Relaxed point defects in Zr3SnO8 (P-43m)

Each is one defect in a periodic cell, named by the atoms that it adds and removes. Nearby atoms may have rearranged, and its site needn't be the most stable one. Unless it was free, the lattice is the bulk crystal's, which may come from another functional.

One O vacancy (O63Sn8Zr24, charge +1, atomic moments summing to 0.5 μB), loosely relaxed in r2SCAN:
95
Lattice="10.257 0 0 0 10.257 0 0 0 10.257" pbc="T T T"
Sn 5.107 5.106 0.012
O 1.125 1.125 1.12
O 6.246 1.145 1.141
O 9.125 3.984 1.15
O 1.146 6.246 1.141
O 6.261 6.261 1.142
O 3.982 9.126 1.15
O 9.112 9.113 1.148
O 4.023 4.024 1.296
O 6.64 3.643 1.449
O 3.635 1.473 1.47
O 8.771 1.476 1.472
O 1.472 3.636 1.469
O 3.643 6.642 1.451
O 8.767 6.602 1.487
O 1.474 8.771 1.471
O 6.6 8.767 1.487
Zr 5.176 2.517 2.513
Zr 10.242 2.536 2.533
Zr 2.516 5.176 2.512
Zr 2.537 10.242 2.533
Zr 7.68 5.136 2.55
Zr 5.135 7.681 2.55
Zr 10.238 7.7 2.569
Zr 7.699 10.24 2.569
O 1.472 1.473 3.632
O 6.641 1.454 3.638
O 1.45 6.639 3.639
O 8.799 3.674 3.67
O 6.576 6.578 3.684
O 3.674 8.798 3.669
O 8.79 8.79 3.667
O 6.13 3.937 3.932
O 3.933 6.132 3.934
O 9.125 1.154 3.98
O 4.023 1.3 4.019
O 1.3 4.023 4.02
O 9.108 6.272 3.995
O 1.154 9.125 3.98
O 6.272 9.111 3.995
Sn 5.105 0.015 5.103
Zr 7.68 2.554 5.132
Sn 0.014 5.106 5.102
Zr 2.554 7.68 5.131
Zr 7.699 7.699 5.143
Sn 10.251 10.251 5.108
Zr 2.516 2.515 5.173
Sn 5.153 5.155 5.152
O 3.935 3.936 6.128
O 1.146 1.144 6.242
O 6.261 1.145 6.256
O 9.11 3.997 6.268
O 1.147 6.259 6.255
O 6.289 6.286 6.283
O 3.996 9.109 6.267
O 9.126 9.127 6.277
O 3.643 1.452 6.637
O 8.767 1.49 6.598
O 1.452 3.641 6.637
O 6.578 3.687 6.575
O 3.69 6.577 6.575
O 8.777 6.625 6.622
O 1.489 8.766 6.598
O 6.624 8.777 6.622
Zr 5.135 2.553 7.677
Zr 10.239 2.572 7.696
Zr 2.553 5.134 7.677
Zr 7.7 5.146 7.695
Zr 5.147 7.699 7.695
Zr 10.255 7.689 7.687
Zr 2.573 10.237 7.695
Zr 7.69 10.255 7.687
O 1.474 1.474 8.767
O 6.601 1.489 8.763
O 3.673 3.672 8.794
O 8.79 3.67 8.786
O 1.489 6.6 8.762
O 6.624 6.624 8.774
O 3.672 8.789 8.786
O 8.796 8.794 8.791
O 3.983 1.153 9.123
O 9.112 1.152 9.11
O 1.154 3.982 9.122
O 6.272 3.997 9.106
O 3.996 6.271 9.108
O 9.126 6.28 9.125
O 1.153 9.112 9.109
O 6.282 9.127 9.124
Zr 2.537 2.536 10.238
Zr 7.699 2.572 10.236
Sn 10.252 5.112 10.248
Zr 2.573 7.698 10.235
Sn 10.239 10.238 10.235
Sn 5.113 10.251 10.248
Zr 7.69 7.691 10.252

One Zr vacancy (O64Sn8Zr23, charge -4), relaxed in r2SCAN:
95
Lattice="10.257 0 0 0 10.257 0 0 0 10.257" pbc="T T T"
Zr 2.523 7.725 0.016
Zr 7.736 7.659 0.016
Sn 10.231 0.093 0.093
Zr 2.545 2.568 0.056
Zr 7.714 2.556 0.055
Sn 0.029 5.033 0.091
O 1.354 1.071 1.069
O 8.906 4.055 1.069
O 6.228 6.276 1.147
O 1.044 6.421 1.065
O 9.213 8.964 1.068
O 4.031 9.107 1.147
O 6.213 1.157 1.156
O 8.759 1.24 1.238
O 1.5 3.887 1.237
O 4.047 3.968 1.155
O 3.665 1.501 1.5
O 6.595 3.625 1.5
O 3.62 6.6 1.463
O 6.639 8.782 1.463
O 8.719 6.587 1.554
O 1.539 8.796 1.554
Zr 2.546 0.057 2.566
Zr 7.715 0.058 2.554
Zr 5.131 2.562 2.56
Zr 2.545 5.066 2.556
Zr 7.714 5.068 2.568
Zr 0.001 7.692 2.562
Zr 5.13 7.692 2.563
O 6.595 1.501 3.624
O 3.665 3.625 3.624
O 1.539 6.585 3.57
O 8.72 8.797 3.572
O 6.639 6.599 3.664
O 3.62 8.782 3.662
O 1.502 1.237 3.885
O 8.759 3.888 3.885
O 4.048 1.157 3.967
O 6.212 3.967 3.968
O 4.031 6.276 3.979
O 6.228 9.106 3.979
O 8.907 1.072 4.053
O 1.353 4.053 4.054
O 9.215 6.421 4.058
O 1.045 8.962 4.058
Sn 0.029 0.092 5.031
Sn 10.231 5.033 5.031
Zr 2.545 2.556 5.066
Zr 7.716 2.57 5.068
Sn 5.152 5.142 5.141
Zr 2.524 7.658 5.109
Zr 7.737 7.725 5.109
Sn 5.11 10.241 5.142
O 1.099 6.219 6.217
O 9.162 9.165 6.219
O 6.229 1.149 6.274
O 4.032 3.979 6.275
O 6.265 6.289 6.288
O 3.996 9.095 6.287
O 1.045 1.067 6.418
O 9.216 4.058 6.418
O 3.62 1.462 6.599
O 8.72 1.554 6.586
O 1.541 3.571 6.585
O 6.64 3.664 6.599
O 3.641 6.59 6.59
O 6.618 8.794 6.589
O 8.731 6.657 6.657
O 1.529 8.726 6.657
Zr 2.523 0.016 7.724
Zr 7.736 0.017 7.658
Zr 0.002 2.563 7.69
Zr 5.13 2.564 7.69
Zr 2.523 5.109 7.657
Zr 7.737 5.11 7.723
Zr 0.002 7.691 7.692
Zr 5.13 7.692 7.691
O 1.529 6.657 8.724
O 8.731 8.726 8.726
O 6.64 1.463 8.78
O 1.54 1.554 8.794
O 8.72 3.572 8.795
O 3.62 3.664 8.781
O 6.618 6.59 8.793
O 3.642 8.794 8.793
O 9.215 1.068 8.963
O 1.046 4.058 8.963
O 4.032 1.149 9.106
O 6.229 3.979 9.106
O 3.996 6.288 9.095
O 6.264 9.095 9.095
O 9.162 6.219 9.163
O 1.097 9.163 9.163
Sn 5.111 5.142 10.24
Sn 5.149 10.241 10.241

One Zr vacancy (O64Sn8Zr23, charge -3, atomic moments summing to 0.9 μB), relaxed in r2SCAN:
95
Lattice="10.257 0 0 0 10.257 0 0 0 10.257" pbc="T T T"
Zr 2.553 2.572 0.044
Zr 7.707 2.554 0.042
Zr 2.528 7.722 0.012
Zr 7.732 7.662 0.01
Sn 10.235 0.089 0.089
Sn 0.028 5.04 0.088
O 1.339 1.088 1.086
O 8.922 4.041 1.082
O 6.235 6.272 1.148
O 1.061 6.406 1.076
O 9.198 8.981 1.076
O 4.025 9.111 1.149
O 6.222 1.153 1.151
O 4.04 3.974 1.152
O 8.766 1.252 1.252
O 1.495 3.875 1.255
O 3.666 1.499 1.497
O 6.595 3.628 1.497
O 3.625 6.605 1.463
O 8.732 6.584 1.538
O 1.528 8.803 1.539
O 6.635 8.78 1.461
Zr 2.554 0.045 2.57
Zr 7.707 0.043 2.553
Zr 5.132 2.562 2.561
Zr 2.555 5.082 2.558
Zr 7.704 5.087 2.563
Zr 0.002 7.693 2.563
Zr 5.129 7.693 2.563
O 6.596 1.498 3.627
O 3.67 3.629 3.628
O 1.528 6.586 3.584
O 8.729 8.796 3.583
O 6.635 6.605 3.661
O 3.623 8.779 3.662
O 1.496 1.255 3.874
O 8.765 3.866 3.863
O 8.922 1.085 4.04
O 4.04 1.153 3.973
O 1.341 4.041 4.041
O 6.225 3.976 3.975
O 4.025 6.273 3.976
O 9.194 6.393 4.043
O 1.059 8.982 4.047
O 6.234 9.111 3.975
Sn 0.027 0.088 5.039
Sn 10.237 5.039 5.037
Zr 2.555 2.559 5.082
Zr 7.705 2.566 5.086
Sn 5.145 5.144 5.143
Zr 2.528 7.663 5.114
Zr 7.731 7.721 5.114
Sn 5.113 10.239 5.143
O 1.104 6.22 6.219
O 9.156 9.162 6.217
O 6.235 1.15 6.271
O 4.026 3.975 6.272
O 6.269 6.287 6.285
O 3.991 9.096 6.286
O 1.061 1.077 6.404
O 9.196 4.043 6.391
O 3.625 1.462 6.604
O 8.731 1.539 6.583
O 1.53 3.584 6.587
O 6.636 3.663 6.604
O 3.647 6.588 6.588
O 6.613 8.794 6.587
O 8.738 6.651 6.651
O 1.523 8.729 6.653
Zr 2.528 0.013 7.721
Zr 7.732 0.011 7.661
Zr 0.003 2.563 7.692
Zr 5.129 2.563 7.692
Zr 2.528 5.114 7.663
Zr 7.731 5.115 7.72
Zr 0.002 7.691 7.69
Zr 5.129 7.692 7.691
O 1.523 6.653 8.728
O 8.736 8.727 8.727
O 1.529 1.54 8.801
O 6.636 1.462 8.778
O 8.728 3.583 8.793
O 3.624 3.664 8.778
O 6.613 6.588 8.793
O 3.646 8.795 8.793
O 9.199 1.076 8.98
O 1.059 4.047 8.982
O 4.026 1.151 9.11
O 6.234 3.976 9.11
O 3.991 6.287 9.096
O 6.267 9.096 9.096
O 9.156 6.218 9.161
O 1.101 9.162 9.162
Sn 5.114 5.143 10.238
Sn 5.146 10.24 10.239

One Sn vacancy (O64Sn7Zr24, charge -3, atomic moments summing to 0.9 μB), loosely relaxed in r2SCAN:
95
Lattice="10.257 0 0 0 10.257 0 0 0 10.257" pbc="T T T"
Zr 2.503 2.502 0.019
Zr 7.756 7.755 0.022
O 6.295 1.127 1.126
O 3.989 3.987 1.141
O 9.13 3.963 1.125
O 1.126 6.298 1.125
O 6.268 6.268 1.142
O 3.96 9.13 1.124
O 1.212 1.215 1.21
O 9.044 9.046 1.213
O 3.704 1.47 1.47
O 8.738 1.519 1.517
O 6.613 3.644 1.487
O 1.47 3.707 1.469
O 3.644 6.612 1.484
O 8.786 6.552 1.47
O 1.516 8.742 1.516
O 6.55 8.787 1.469
Zr 2.504 0.02 2.502
Zr 0.02 2.505 2.502
Zr 10.233 7.756 2.5
Zr 7.754 10.234 2.501
Zr 5.146 2.56 2.56
Zr 2.561 5.149 2.557
Zr 7.696 5.112 2.558
Zr 5.109 7.696 2.556
O 6.611 1.486 3.645
O 8.769 3.646 3.644
O 3.649 3.651 3.648
O 1.486 6.612 3.642
O 6.606 6.607 3.649
O 3.645 8.771 3.641
O 1.47 1.471 3.701
O 8.787 8.788 3.707
O 3.989 1.144 3.989
O 9.131 1.128 3.958
O 1.141 3.988 3.988
O 6.265 3.991 3.99
O 3.992 6.266 3.99
O 9.113 6.268 3.987
O 1.127 9.131 3.958
O 6.268 9.114 3.987
Sn 5.13 0 5.128
Zr 2.561 2.559 5.147
Zr 7.696 2.561 5.11
Sn 0 5.13 5.13
Sn 5.128 5.129 5.128
Zr 2.56 7.697 5.108
Zr 7.699 7.697 5.148
Sn -0.001 10.256 5.128
O 1.127 1.129 6.293
O 6.268 1.145 6.268
O 3.991 3.99 6.263
O 9.113 3.988 6.267
O 1.146 6.27 6.265
O 6.267 6.266 6.264
O 3.989 9.112 6.264
O 9.131 9.131 6.297
O 8.787 1.47 6.546
O 1.471 8.788 6.542
O 3.643 1.485 6.614
O 1.485 3.645 6.611
O 6.607 3.652 6.607
O 3.652 6.606 6.605
O 8.773 6.613 6.613
O 6.613 8.773 6.611
Zr 5.109 2.56 7.695
Zr 2.561 5.11 7.694
Zr 7.698 5.15 7.695
Zr 5.148 7.698 7.695
Zr 7.758 0.026 7.755
Zr 10.231 2.5 7.755
Zr 0.033 7.762 7.759
Zr 2.497 10.224 7.758
O 1.516 1.516 8.738
O 8.741 8.742 8.74
O 6.548 1.471 8.787
O 3.647 3.648 8.769
O 8.787 3.709 8.785
O 1.469 6.541 8.786
O 6.613 6.614 8.769
O 3.715 8.79 8.784
O 9.041 1.216 9.041
O 1.213 9.043 9.045
O 3.96 1.13 9.132
O 1.127 3.956 9.13
O 6.269 3.99 9.114
O 3.99 6.271 9.111
O 9.13 6.298 9.131
O 6.3 9.132 9.129
Zr 7.754 2.504 10.231
Zr 2.497 7.761 10.222
Sn 0.002 5.129 10.254
Sn 5.127 5.13 10.255
Sn 5.128 10.256 10.254

One interstitial O atom (O65Sn8Zr24, charge -1, atomic moments summing to 0.9 μB), loosely relaxed in r2SCAN:
97
Lattice="10.257 0 0 0 10.257 0 0 0 10.257" pbc="T T T"
Sn 10.206 0.002 0.001
Sn 5.107 5.126 -0.001
Sn 5.178 10.249 0.005
O 9.137 3.984 1.142
O 6.244 6.273 1.14
O 0.981 1.196 1.198
O 6.252 1.158 1.156
O 4.014 3.995 1.182
O 1.11 6.261 1.178
O 4.141 9.058 1.199
O 9.129 9.098 1.155
O 1.504 3.637 1.447
O 3.619 6.618 1.446
O 3.662 1.529 1.535
O 8.717 1.484 1.482
O 6.624 3.659 1.482
O 8.758 6.597 1.481
O 1.464 8.731 1.526
O 6.663 8.774 1.479
Zr 2.563 0 2.467
Zr 2.562 5.127 2.525
Zr 7.692 -0.001 2.57
Zr 5.138 2.595 2.595
Zr 10.247 2.57 2.568
Zr 7.691 5.128 2.566
Zr 5.134 7.685 2.568
Zr 10.245 7.662 2.593
O 1.507 1.45 3.636
O 8.746 3.648 3.646
O 6.638 6.609 3.644
O 3.619 8.809 3.638
O 6.625 1.484 3.657
O 3.64 3.69 3.689
O 1.488 6.57 3.684
O 8.758 8.772 3.656
O 9.138 1.143 3.982
O 4.015 1.183 4
O 1.107 3.954 3.95
O 6.246 3.998 3.997
O 4.019 6.306 3.95
O 9.138 6.26 3.994
O 1.11 9.076 3.994
O 6.244 9.113 3.98
Sn 0.017 -0.001 5.128
Zr 2.563 2.526 5.131
Zr 7.69 2.568 5.126
Sn 0.043 5.129 5.126
Sn 5.078 5.126 5.126
Zr 2.561 7.729 5.13
Zr 7.692 7.687 5.124
Sn 5.108 10.254 5.128
O 6.244 1.142 6.27
O 1.11 1.185 6.254
O 4.018 3.95 6.304
O 9.134 3.999 6.255
O 1.105 6.306 6.3
O 6.245 6.256 6.254
O 4.013 9.072 6.257
O 9.136 9.113 6.27
O 3.619 1.448 6.624
O 8.757 1.484 6.595
O 6.636 3.645 6.609
O 1.484 3.691 6.565
O 3.638 6.566 6.566
O 8.743 6.609 6.607
O 1.503 8.811 6.619
O 6.623 8.772 6.593
Zr 7.69 -0.001 7.682
Zr 5.137 2.568 7.685
Zr 10.24 2.599 7.656
Zr 2.562 5.126 7.729
Zr 7.691 5.127 7.685
Zr 5.139 7.657 7.656
Zr 10.245 7.686 7.683
Zr 2.561 0 7.803
O 1.455 1.545 8.713
O 3.666 8.714 8.719
O 6.667 1.484 8.769
O 3.62 3.633 8.807
O 8.757 3.661 8.772
O 1.506 6.622 8.803
O 6.624 6.595 8.769
O 8.715 8.771 8.769
O 4.151 1.193 9.066
O 9.129 1.157 9.098
O 1.111 4.003 9.073
O 6.245 3.983 9.112
O 4.014 6.254 9.073
O 9.137 6.273 9.11
O 0.976 9.06 9.062
O 6.252 9.098 9.096
O 2.564 0.015 10.215
Zr 2.559 2.456 10.254
Zr 7.691 2.571 10.254
Sn 0.016 5.129 10.255
Zr 7.691 7.683 10.253
Zr 2.564 7.792 10.253

One interstitial Zr atom (O64Sn8Zr25, charge +4), loosely relaxed in r2SCAN:
97
Lattice="10.257 0 0 0 10.257 0 0 0 10.257" pbc="T T T"
Sn 10.172 5.129 0
O 1.044 1.054 1.046
O 9.104 3.929 1.15
O 3.999 4.002 1.119
O 1.126 6.256 1.119
O 4.078 9.207 1.051
O 6.277 6.325 1.151
O 6.244 1.257 1.255
O 9.137 8.998 1.254
O 8.761 1.39 1.391
O 3.432 1.452 1.45
O 1.69 8.807 1.449
O 6.619 8.864 1.391
O 1.443 3.685 1.509
O 6.579 3.721 1.452
O 8.803 6.533 1.451
O 3.682 6.574 1.51
Zr 7.69 -0.001 2.639
Zr 5.117 2.573 2.573
Zr 10.228 2.559 2.556
Zr 2.562 5.128 2.627
Zr 7.691 5.128 2.58
Zr 0.007 7.682 2.573
Zr 5.155 7.695 2.559
Zr 2.564 10.255 2.878
O 3.633 3.628 3.625
O 1.492 6.628 3.626
O 1.443 1.512 3.679
O 6.58 1.453 3.72
O 8.786 3.659 3.657
O 6.597 6.595 3.658
O 3.681 8.743 3.681
O 8.802 8.803 3.72
O 9.106 1.153 3.929
O 6.276 9.102 3.93
O 4 1.12 4
O 1.146 4.009 4.008
O 6.252 3.963 3.963
O 3.98 6.246 4.008
O 9.13 6.292 3.963
O 1.125 9.135 3.999
Sn 5.21 0 5.127
Zr 2.563 2.628 5.126
Zr 7.69 2.582 5.127
Sn 5.161 5.127 5.128
Sn 10.22 5.128 5.126
Zr 2.562 7.627 5.126
Zr 7.691 7.673 5.126
Sn 10.172 10.256 5.126
O 1.127 1.122 6.25
O 3.977 4.009 6.245
O 1.145 6.247 6.244
O 6.277 1.153 6.324
O 9.129 3.964 6.289
O 6.251 6.293 6.29
O 3.999 9.135 6.252
O 9.105 9.103 6.324
O 8.803 1.453 6.533
O 6.58 8.803 6.534
O 3.682 1.51 6.571
O 1.49 3.628 6.626
O 6.595 3.66 6.595
O 3.632 6.629 6.627
O 8.784 6.597 6.596
O 1.443 8.745 6.57
Zr 2.562 10.256 7.379
Zr 7.691 0 7.615
Zr 2.562 5.129 7.625
Zr 0.007 2.573 7.682
Zr 5.154 2.56 7.694
Zr 7.691 5.128 7.672
Zr 5.117 7.682 7.681
Zr 10.228 7.695 7.693
O 3.681 3.684 8.742
O 1.444 6.576 8.742
O 1.691 1.455 8.799
O 8.801 3.721 8.799
O 6.581 6.534 8.8
O 3.434 8.804 8.803
O 6.619 1.392 8.862
O 8.762 8.863 8.862
O 9.136 1.257 8.998
O 6.245 8.998 8.998
O 6.276 3.93 9.102
O 1.125 4.005 9.132
O 4 6.254 9.133
O 9.106 6.326 9.102
O 4.081 1.054 9.205
O 1.043 9.208 9.2
Zr 2.562 -0.001 10.25
Sn 9.898 -0.001 10.255
Zr 7.691 2.64 10.254
Zr 2.56 2.879 10.254
Sn 5.21 5.128 10.255
Zr 2.564 7.38 10.255
Zr 7.689 7.615 10.255
Sn 5.483 10.255 10.255

One interstitial Zr atom (O64Sn8Zr25, charge +5, atomic moments summing to 0.9 μB), loosely relaxed in r2SCAN:
97
Lattice="10.257 0 0 0 10.257 0 0 0 10.257" pbc="T T T"
Sn 9.868 0.002 0
Zr 7.693 2.649 0.001
Zr 2.571 2.898 0.031
Sn 5.218 5.128 0.001
Sn 10.169 5.13 0.001
O 1.047 1.034 1.012
O 4.11 9.193 1.043
O 3.999 4.01 1.127
O 1.125 6.265 1.114
O 9.109 3.92 1.155
O 6.266 6.34 1.155
O 6.24 1.272 1.271
O 9.172 8.981 1.277
O 3.431 1.444 1.447
O 8.762 1.373 1.372
O 6.577 3.736 1.446
O 8.793 6.515 1.449
O 1.737 8.818 1.436
O 6.64 8.883 1.371
O 1.44 3.685 1.524
O 3.674 6.575 1.507
Zr 7.693 0.003 2.647
Zr 5.13 2.582 2.582
Zr 10.213 2.572 2.57
Zr 2.559 5.135 2.634
Zr 7.681 5.128 2.58
Zr 5.154 7.693 2.561
Zr 10.226 7.656 2.6
Zr 2.572 0.027 2.896
O 3.629 3.631 3.63
O 1.482 6.629 3.626
O 6.577 1.446 3.734
O 1.44 1.523 3.679
O 8.778 3.669 3.666
O 6.593 6.591 3.664
O 3.668 8.746 3.671
O 8.789 8.805 3.739
O 9.109 1.158 3.918
O 6.261 9.1 3.914
O 3.999 1.127 4.01
O 1.138 4.01 4.01
O 6.24 3.961 3.96
O 3.98 6.252 4.003
O 9.128 6.296 3.96
O 1.119 9.141 3.99
Sn 5.219 0.001 5.127
Sn 10.168 0.001 5.127
Zr 2.558 2.634 5.133
Zr 7.68 2.582 5.125
Sn 5.151 5.127 5.128
Sn 10.216 5.128 5.126
Zr 2.56 7.621 5.12
Zr 7.681 7.675 5.128
O 1.135 6.246 6.246
O 4.002 9.125 6.239
O 1.124 1.115 6.26
O 6.265 1.158 6.338
O 3.978 4.003 6.252
O 9.126 3.962 6.292
O 6.239 6.297 6.294
O 9.113 9.098 6.335
O 8.792 1.451 6.513
O 6.58 8.811 6.518
O 3.673 1.507 6.575
O 1.481 3.628 6.628
O 6.591 3.666 6.59
O 3.628 6.623 6.623
O 8.777 6.589 6.587
O 1.443 8.733 6.57
Zr 2.577 10.227 7.352
Zr 2.559 5.123 7.622
Zr 7.694 10.252 7.605
Zr 5.153 2.562 7.693
Zr 10.222 2.604 7.651
Zr 7.68 5.13 7.673
Zr 5.132 7.672 7.67
Zr 10.215 7.685 7.683
O 3.664 3.672 8.746
O 1.445 6.578 8.732
O 1.741 1.44 8.807
O 8.787 3.741 8.802
O 6.581 6.52 8.808
O 3.426 8.807 8.801
O 6.64 1.373 8.881
O 8.762 8.885 8.883
O 9.173 1.28 8.978
O 6.239 8.982 8.981
O 6.26 3.914 9.099
O 1.119 3.992 9.141
O 4.003 6.242 9.126
O 9.114 6.338 9.097
O 4.11 1.053 9.199
O 1.044 9.239 9.229
Zr 2.578 7.358 10.231
Zr 7.695 7.607 10.251
Zr 2.61 10.255 10.254
Sn 5.527 10.256 10.254

One interstitial Zr atom (O64Sn8Zr25, charge +3, atomic moments summing to 0.8 μB), loosely relaxed in r2SCAN:
97
Lattice="10.257 0 0 0 10.257 0 0 0 10.257" pbc="T T T"
O 1.025 1.064 1.06
O 9.109 3.934 1.145
O 4 4.006 1.13
O 1.125 6.251 1.131
O 6.272 6.321 1.145
O 4.1 9.194 1.061
O 6.25 1.254 1.252
O 9.132 9.002 1.252
O 8.754 1.393 1.393
O 6.627 8.862 1.393
O 3.469 1.473 1.471
O 1.448 3.675 1.502
O 6.585 3.717 1.459
O 8.797 6.538 1.459
O 3.676 6.582 1.502
O 1.655 8.784 1.47
Zr 10.236 2.551 2.549
Zr 5.146 7.704 2.55
Zr 7.69 -0.001 2.642
Zr 5.107 2.572 2.57
Zr 2.563 5.128 2.608
Zr 7.69 5.128 2.582
Zr 0.018 7.685 2.57
Zr 2.562 -0.001 2.81
O 3.631 3.637 3.635
O 8.782 3.652 3.649
O 1.494 6.619 3.635
O 6.6 6.605 3.649
O 1.449 1.504 3.671
O 6.585 1.46 3.715
O 3.675 8.752 3.671
O 8.796 8.797 3.716
O 9.109 1.148 3.934
O 6.271 9.109 3.934
O 4 1.132 4.004
O 1.139 4 3.998
O 6.249 3.97 3.969
O 3.986 6.256 3.998
O 9.132 6.287 3.969
O 1.124 9.124 4.004
Sn 5.192 0 5.127
Sn 10.189 -0.001 5.126
Zr 2.562 2.61 5.126
Zr 7.69 2.585 5.127
Sn 5.148 5.127 5.127
Sn 10.233 5.128 5.126
Zr 2.562 7.646 5.126
Zr 7.691 7.671 5.126
O 1.125 1.133 6.246
O 4 9.123 6.247
O 6.272 1.148 6.319
O 3.985 4 6.254
O 9.131 3.97 6.284
O 1.138 6.256 6.254
O 6.248 6.287 6.283
O 9.11 9.109 6.32
O 8.797 1.46 6.538
O 6.586 8.796 6.538
O 3.675 1.503 6.581
O 1.493 3.637 6.617
O 6.599 3.652 6.603
O 3.63 6.619 6.617
O 8.78 6.605 6.604
O 1.449 8.752 6.58
Zr 2.562 -0.001 7.441
Zr 7.691 0 7.61
Zr 2.562 5.128 7.644
Zr 0.018 2.571 7.684
Zr 5.145 2.551 7.702
Zr 7.691 5.128 7.669
Zr 5.107 7.685 7.683
Zr 10.236 7.703 7.702
O 1.656 1.473 8.78
O 3.675 3.674 8.751
O 8.796 3.717 8.793
O 6.586 6.538 8.793
O 1.45 6.583 8.751
O 3.468 8.785 8.781
O 6.627 1.394 8.859
O 8.755 8.862 8.86
O 9.132 1.254 9.001
O 6.249 9.001 9.001
O 6.272 3.934 9.108
O 1.124 4.006 9.122
O 4.001 6.251 9.121
O 9.11 6.321 9.108
O 4.101 1.064 9.192
O 1.025 9.194 9.19
Zr 2.562 0 10.255
Sn 5.481 -0.001 10.255
Sn 9.902 -0.001 10.255
Zr 7.691 2.644 10.254
Zr 2.561 2.812 10.255
Sn 5.192 5.128 10.255
Sn 10.19 5.128 10.256
Zr 2.563 7.444 10.254
Zr 7.691 7.611 10.255

One interstitial Sn atom (O64Sn9Zr24, charge +4), loosely relaxed in r2SCAN:
97
Lattice="10.257 0 0 0 10.257 0 0 0 10.257" pbc="T T T"
Sn 2.56 0.001 0.005
Sn 10.179 5.13 0.001
O 1.075 1.035 1.017
O 4.046 9.224 1.02
O 9.092 3.941 1.146
O 3.983 4.014 1.117
O 1.141 6.245 1.118
O 6.288 6.313 1.148
O 6.271 1.247 1.246
O 9.109 9.007 1.246
O 8.79 1.398 1.398
O 6.589 8.856 1.4
O 3.461 1.477 1.48
O 1.435 3.674 1.505
O 6.571 3.711 1.457
O 8.81 6.542 1.457
O 3.688 6.585 1.508
O 1.66 8.783 1.474
Zr 5.115 2.575 2.574
Zr 10.223 2.573 2.569
Zr 2.562 5.129 2.621
Zr 7.69 5.127 2.575
Zr 0.008 7.681 2.576
Zr 5.159 7.682 2.572
Zr 7.69 10.255 2.637
Zr 2.562 0 2.859
O 3.637 3.631 3.629
O 1.487 6.626 3.629
O 1.437 1.51 3.665
O 6.571 1.457 3.711
O 8.787 3.654 3.652
O 6.594 6.599 3.654
O 3.686 8.747 3.666
O 8.807 8.797 3.71
O 9.094 1.15 3.941
O 6.286 9.104 3.943
O 3.984 1.12 4.015
O 1.144 4.006 4.004
O 6.26 3.969 3.969
O 3.98 6.251 4.005
O 9.122 6.284 3.969
O 1.138 9.137 4.013
Sn 5.204 0.001 5.128
Sn 10.178 -0.001 5.128
Zr 2.562 2.621 5.127
Zr 7.691 2.576 5.127
Sn 5.153 5.127 5.127
Sn 10.231 5.129 5.128
Zr 2.563 7.636 5.127
Zr 7.691 7.678 5.127
O 1.143 1.121 6.234
O 3.977 4.006 6.248
O 1.147 6.251 6.249
O 3.984 9.136 6.236
O 6.292 1.149 6.312
O 9.118 3.971 6.28
O 6.263 6.284 6.282
O 9.092 9.105 6.311
O 8.813 1.457 6.542
O 6.572 8.796 6.545
O 3.689 1.507 6.585
O 1.484 3.634 6.622
O 6.592 3.655 6.599
O 3.64 6.625 6.624
O 8.79 6.6 6.599
O 1.437 8.749 6.584
Zr 2.562 -0.001 7.398
Zr 2.562 5.129 7.635
Zr 7.692 10.256 7.617
Zr 0.011 2.573 7.682
Zr 5.157 2.574 7.679
Zr 7.693 5.127 7.677
Zr 5.115 7.682 7.681
Zr 10.226 7.682 7.68
O 3.687 3.668 8.747
O 1.441 6.593 8.746
O 1.658 1.489 8.767
O 8.811 3.71 8.794
O 6.573 6.544 8.795
O 3.466 8.773 8.77
O 6.583 1.398 8.855
O 8.797 8.855 8.855
O 9.102 1.247 9.007
O 6.278 9.008 9.009
O 6.29 3.942 9.104
O 1.141 4.022 9.135
O 3.987 6.238 9.136
O 9.094 6.312 9.104
O 4.038 1.023 9.229
O 1.084 9.242 9.222
Sn 9.898 0 10.254
Zr 7.691 2.637 10.253
Zr 2.558 2.858 10.254
Sn 5.204 5.125 10.255
Zr 2.568 7.399 10.255
Zr 7.691 7.617 10.254
Sn 5.48 10.256 10.254
